Relaxed structures: Ia-3 Y2O3(110) on F-43m AlP(110)

1 cell of Y2O3(110) on 4 of AlP(110), with [1-11] along [1-1-1]; the film is strained by +3.2% and +3.2% in the plane and −2.3% along its normal. The learned potential PET-MAD placed the film on the substrate, for up to three pairs of terminations. DFT then relaxed up to 6 Å on each side of the interface, with the rest of the substrate held and the rest of the film rigid, and the same atoms of each slab alone.

The strained slab of Ia-3 Y2O3(110) alone (60 O and 40 Y atoms), relaxed in r2SCAN+rVV10:
100
Lattice="7.7267 5.4636 0 -7.7267 5.4636 0 0 0 30.24" pbc="T T F"
O 3.758 6.074 6.734
O -0.27 1.321 6.823
Y -1.626 7.585 6.864
O 0.183 8.875 6.903
Y 1.856 1.79 7.022
O -3.695 6.666 7.003
Y 1.896 7.339 7.029
O -0.146 6.114 7.09
Y -2.365 2.105 7.172
O -4.269 3.359 7.166
O 1.953 3.497 8.294
Y -0.322 10.44 8.344
O -2.168 8.928 8.458
O -1.831 3.868 8.594
Y -3.86 4.945 8.57
Y 3.773 4.931 8.625
O -5.986 6.019 8.749
Y 0.178 4.898 8.893
O 2.032 6.384 8.988
O 5.547 6.363 8.98
Y 2.161 2.226 10.321
O -4.177 3.427 10.348
O 0.003 9.341 10.314
Y -2.018 2.618 10.515
O -3.601 6.399 10.454
Y -1.996 8.034 10.53
O -0.414 6.387 10.553
O 0.2 3.404 10.677
O 3.705 3.831 10.671
Y 1.594 7.724 10.73
O 5.838 6.396 12.013
Y -4.201 4.945 12.097
O -6.04 6.454 12.087
O 2.022 6.043 12.236
Y -0.065 4.972 12.323
Y -0.067 10.437 12.323
O -2.158 3.903 12.412
Y 4.069 5.002 12.55
O -1.821 8.956 12.558
O 1.752 9.014 12.634
Y -1.733 2.237 13.928
O -3.858 6.09 13.985
O -0.319 6.521 13.983
Y 1.863 1.906 14.15
O 0.258 3.545 14.091
O 3.469 3.547 14.21
Y 1.861 7.33 14.152
O -0.142 0.63 14.317
O 4.045 6.527 14.319
Y -2.266 7.699 14.374
O -2.174 3.493 15.745
O 1.973 9.015 15.668
Y -0.334 4.996 15.752
O -1.84 9.369 15.888
Y -3.928 4.973 15.978
Y 3.796 4.975 15.979
O 1.704 6.043 16.07
O -5.683 6.453 16.212
Y 0.206 10.413 16.204
O -2.104 6.394 16.288
O 3.547 3.422 17.638
O 0.009 3.85 17.64
Y 2.134 7.713 17.583
O 4.125 6.399 17.747
Y -1.996 2.576 17.807
Y -1.993 8.081 17.804
O -0.389 0.934 17.866
Y 1.599 2.244 18.028
O -4.002 3.856 17.972
O 0.187 8.888 17.973
O -1.913 6.401 19.312
Y 3.518 4.953 19.404
O 1.688 6.46 19.386
Y -0.06 4.975 19.602
O -5.693 6.049 19.56
Y -0.057 10.446 19.622
O -2.16 9.388 19.697
Y -3.632 5.018 19.817
O -1.82 3.506 19.875
O 1.747 3.539 19.949
O -0.321 1.073 21.329
O 3.871 6.165 21.262
Y -1.732 7.771 21.261
O 0.235 9.017 21.358
Y 1.853 7.407 21.477
Y 1.856 1.851 21.578
O -4.219 3.584 21.567
O -0.121 6.113 21.572
O -3.673 6.518 21.659
Y -2.208 2.328 21.848
O 1.924 3.609 22.921
O -2.207 9.074 22.932
Y -0.428 10.529 22.989
Y -3.926 5.003 23.128
Y 3.835 5.071 23.137
O -1.82 4.142 23.212
Y 0.33 4.949 23.3
O -5.999 5.674 23.265
O 1.964 6.404 23.444
O 5.59 6.34 23.513

The interface (40 Al, 60 O, 40 P and 40 Y atoms), relaxed in r2SCAN+rVV10:
180
Lattice="7.7267 5.4636 0 -7.7267 5.4636 0 0 0 50.4" pbc="T T F"
P -0.005 1.223 7.149
P -3.868 6.686 7.149
P -0.005 6.686 7.149
P 3.858 6.686 7.149
Al -1.936 2.326 7.757
Al 1.927 2.326 7.757
Al -1.936 7.79 7.757
Al 1.927 7.79 7.757
Al -0.001 0.003 9.172
Al -3.864 5.467 9.172
Al -0.001 5.466 9.172
Al 3.862 5.466 9.172
P -5.797 4.099 9.266
P -1.934 4.099 9.266
P 1.93 4.099 9.266
P 5.793 4.099 9.266
P 0 1.342 11.165
Al -1.93 2.717 11.204
Al 1.933 2.717 11.204
P -3.863 6.806 11.165
P 0 6.806 11.165
P 3.863 6.806 11.165
Al -1.93 8.181 11.204
Al 1.933 8.181 11.204
Al 0 0 13.111
P -5.795 4.098 13.111
P -1.932 4.098 13.111
P 1.932 4.098 13.111
P 5.795 4.098 13.111
Al -3.863 5.464 13.111
Al 0 5.464 13.111
Al 3.863 5.464 13.111
P 0 1.366 15.043
Al -1.932 2.732 15.043
Al 1.932 2.732 15.043
P -3.863 6.83 15.043
P 0 6.83 15.043
P 3.863 6.83 15.043
Al -1.932 8.195 15.043
Al 1.932 8.195 15.043
Al 0 0 16.975
P -5.795 4.098 16.975
P -1.932 4.098 16.975
P 1.932 4.098 16.975
P 5.795 4.098 16.975
Al -3.863 5.464 16.975
Al 0 5.464 16.975
Al 3.863 5.464 16.975
P 0 1.366 18.906
Al -1.932 2.732 18.906
Al 1.932 2.732 18.906
P -3.863 6.83 18.906
P 0 6.83 18.906
P 3.863 6.83 18.906
Al -1.932 8.195 18.906
Al 1.932 8.195 18.906
P -5.785 4.097 20.834
P -1.924 4.106 20.81
P 1.927 4.104 20.818
Al -0.007 10.908 20.806
Al -3.85 5.468 20.854
Al 0.007 5.489 20.873
Al 3.859 5.471 20.864
P -1.936 9.549 20.85
P -0.039 1.402 22.731
Al 1.965 2.703 22.715
Al -2 2.773 22.749
P -3.85 6.81 22.806
P 0.036 6.825 22.847
Al -1.927 8.165 22.784
Al 1.961 8.219 22.788
P 3.854 6.79 22.853
Al -0.021 10.515 24.163
P -1.962 4.102 24.644
P 1.932 3.896 24.684
P -5.752 4.132 24.737
Al 0.045 5.275 24.708
Al 3.793 5.258 24.721
Al -3.811 5.507 24.819
P -1.946 9.457 24.8
O 0.12 6.09 26.276
O 3.74 6.064 26.297
O -3.79 6.42 26.369
Y -2.255 2.095 26.632
Y 1.821 1.974 26.809
Y 1.918 7.531 26.809
Y -1.615 7.462 26.954
O -0.192 2.755 27.127
O -3.925 3.186 27.349
O 0.179 8.617 27.362
Y 0.22 4.641 28.232
O 2.257 3.34 28.422
O -6.048 5.85 28.35
O 5.772 6.245 28.384
Y -3.892 5.05 28.482
Y 3.852 5.027 28.497
O -1.718 5.888 28.587
O -2.336 8.831 28.614
O 1.861 6.23 28.654
Y -0.313 10.144 28.773
Y 1.627 1.931 30.148
O -3.781 3.417 30.09
O -0.192 3.483 30.115
O 0.118 8.481 30.323
Y -1.974 1.982 30.352
O -4.045 6.351 30.418
Y -1.958 7.42 30.36
O 4 5.943 30.568
Y 2.169 7.45 30.57
O -0.129 0.563 30.666
O 1.979 3.089 32.013
Y -3.623 4.69 31.957
O -2.21 8.981 32.011
O -1.632 6.003 32.121
Y -0.026 4.363 32.18
O 1.581 6.005 32.239
Y -0.023 9.785 32.178
O -2.032 3.083 32.345
O 2.157 8.978 32.346
Y 3.569 4.695 32.401
O 0.081 0.542 33.696
O -4.07 5.949 33.771
Y -2.231 7.458 33.78
O 3.992 6.359 33.92
Y 1.903 1.966 34.007
Y 1.905 7.431 34.007
O -0.188 8.5 34.096
Y -1.688 1.937 34.233
O 0.149 3.447 34.242
O 3.722 3.389 34.317
Y 0.237 10.165 35.611
O 1.651 5.881 35.666
O -1.888 6.312 35.669
Y -3.893 5.033 35.833
Y 3.831 5.072 35.835
O 2.228 8.857 35.775
O -2.288 3.392 35.894
O 6.015 5.875 36.002
O -5.899 6.309 36.001
Y -0.296 4.704 36.057
O 3.943 3.387 37.351
Y 1.635 7.406 37.436
O -0.204 8.91 37.428
O 0.13 3.034 37.571
Y -1.96 1.964 37.662
Y -1.958 7.43 37.662
O 3.674 6.359 37.754
Y 2.176 1.99 37.887
O -3.713 5.95 37.896
O -0.134 6.008 37.971
O -2.225 3.538 39.304
Y 4.102 4.676 39.261
O 1.999 8.578 39.315
O 6.112 6.012 39.427
Y -0.003 4.323 39.475
O -6.151 6.004 39.533
Y -0.029 9.833 39.459
O 2.148 3.509 39.638
Y -4.181 4.712 39.666
O -2.03 8.524 39.672
O 0.149 6.036 41.012
O 3.669 6.011 41.004
Y -2.2 2.037 41.1
O -3.769 6.385 41.241
Y 1.837 1.995 41.425
O -0.196 3.074 41.396
Y 1.924 7.468 41.372
O 0.144 8.944 41.534
O -3.975 3.439 41.694
Y -1.71 7.426 41.654
O 2.243 3.574 42.832
Y 0.337 4.838 42.832
O 5.849 6.297 42.901
Y -3.885 5.144 42.974
Y 3.802 5.062 42.97
O -6.059 5.738 42.999
O -2.205 8.989 43.096
Y -0.402 10.284 43.141
O -1.76 5.619 43.178
O 1.939 6.333 43.259

The strained slab of Ia-3 Y2O3(110) alone (60 O and 40 Y atoms), relaxed in r2SCAN+rVV10:
100
Lattice="7.7267 5.4636 0 -7.7267 5.4636 0 0 0 30.24" pbc="T T F"
O 0.126 6.056 6.729
O 3.742 6.002 6.795
Y -2.344 1.986 6.954
O -0.196 2.787 7.049
O -3.74 6.729 6.994
Y 1.916 1.935 7.123
Y 1.876 7.328 7.111
O -3.937 3.32 7.338
Y -1.586 7.332 7.268
O 0.192 8.785 7.319
Y 0.197 4.609 8.405
O -6.07 5.885 8.583
O 2.201 3.353 8.681
Y -3.877 5.089 8.677
O 5.82 6.281 8.674
Y 3.859 4.993 8.77
O -1.694 5.858 8.917
O -2.251 8.844 8.888
O 1.843 6.229 8.98
Y -0.291 10.093 8.99
O -3.765 3.391 10.295
Y 1.614 1.92 10.426
O -0.199 3.427 10.366
O 0.145 8.471 10.542
Y -1.957 1.958 10.645
Y -1.959 7.41 10.626
O -4.05 6.345 10.681
Y 2.194 7.438 10.842
O -0.104 0.528 10.924
O 4.018 5.936 10.854
Y -3.617 4.681 12.213
O 1.985 3.08 12.27
O -2.204 8.972 12.268
Y -0.021 4.354 12.437
O -1.626 5.995 12.377
Y -0.017 9.777 12.434
O 1.587 5.997 12.496
O -2.026 3.075 12.602
O 2.162 8.969 12.603
Y 3.575 4.686 12.658
O 0.087 0.534 13.953
O -4.064 5.94 14.028
Y -2.225 7.449 14.037
O 3.998 6.351 14.177
Y 1.909 1.957 14.264
Y 1.911 7.422 14.264
O -0.182 8.491 14.353
Y -1.682 1.929 14.49
O 0.155 3.438 14.498
O 3.728 3.38 14.574
O 1.657 5.872 15.923
O -1.882 6.304 15.926
Y 0.243 10.157 15.868
O 2.234 8.848 16.031
Y -3.888 5.024 16.09
Y 3.837 5.064 16.092
O -2.282 3.383 16.151
Y -0.29 4.695 16.314
O 6.021 5.867 16.259
O -5.893 6.301 16.258
O 3.949 3.379 17.608
Y 1.641 7.398 17.692
O -0.198 8.901 17.685
O 0.136 3.025 17.828
Y -1.955 1.955 17.919
Y -1.952 7.421 17.918
O 3.679 6.351 18.011
Y 2.182 1.981 18.144
O -3.707 5.941 18.152
O -0.128 5.999 18.228
Y 4.108 4.667 19.517
O -2.219 3.529 19.561
O 2.005 8.569 19.572
Y 0.003 4.314 19.732
O 6.118 6.004 19.684
Y -0.023 9.824 19.716
O -6.146 5.995 19.79
O 2.154 3.5 19.894
Y -4.175 4.703 19.923
O -2.024 8.515 19.929
O 0.155 6.028 21.268
O 3.675 6.003 21.261
Y -2.194 2.029 21.357
O -3.763 6.376 21.498
Y 1.93 7.46 21.629
Y 1.843 1.986 21.682
O -0.19 3.065 21.653
O 0.15 8.935 21.791
Y -1.704 7.418 21.91
O -3.969 3.43 21.951
O 2.249 3.566 23.089
Y 0.343 4.829 23.089
Y -3.879 5.136 23.23
Y 3.808 5.054 23.227
O 5.855 6.288 23.158
O -6.053 5.729 23.255
O -1.754 5.611 23.435
O -2.199 8.981 23.352
Y -0.396 10.275 23.398
O 1.945 6.324 23.515
